Crystal record: KTiAsCl2 (P-6m2)

The formula and the starting structure were drawn at random, so another structure may well be more stable.

Method
We optimised the atoms and lattice with plane-wave PBE in VASP, keeping the symmetry. We then ran G0W0@PBE (VASP) and the hybrid r2SCANh (VASP) on the result. For comparison we relaxed it with the machine-learned potential PET-OMat-S.

Computing times, on virtual CPUs of a shared server
Method | k-points | One run
PBE (VASP) | 10×10×5 | 83 s on 1 CPU
r2SCAN (VASP) | 10×10×5 | 3.3 min on 1 CPU
r2SCANh (VASP) | 6×6×3 | 5.2 min on 12 CPUs
G0W0@PBE (VASP) | 5×5×2 | 16 min on 12 CPUs
PET-OMat-S | n/a | under 1 s on 1 CPU
One run is the wall time to compute the 5-atom cell from scratch, at fixed geometry with those k-points, plus any analysis of its bands, orbitals and charges, which differs between methods.

The G0W0@PBE k-mesh misses a band edge, which was reached by a step of 0.14 eV along the PBE bands.

Structure
The crystal is hexagonal (P-6m2). Its primitive cell in extended XYZ format, in Å:
5
Lattice="4.3531 0 0 -2.1766 3.7699 0 0 0 8.6203" pbc="T T T"
Cl 0 2.513 6.159
Cl 0 2.513 2.462
K 2.177 1.257 4.31
Ti 0 2.513 0
As 0 0 0

K has 6 Cl at 3.12 Å; Ti has 3 As at 2.51 and 2 Cl at 2.46 Å.

Properties
Property | Method and value
Band gap (eV) | PBE gives 0.04, G0W0@PBE gives 1.08, r2SCANh gives 0.43
Formation energy (eV/atom) | PBE gives −1.220, PET-OMat-S gives −1.301
Volume per atom (Å³) | PBE gives 28.29, PET-OMat-S gives 28.29
Bulk modulus (GPa) | PET-OMat-S gives 33

Stability
At 0 K, PET-OMat-S finds no imaginary vibration in a supercell of 20 atoms.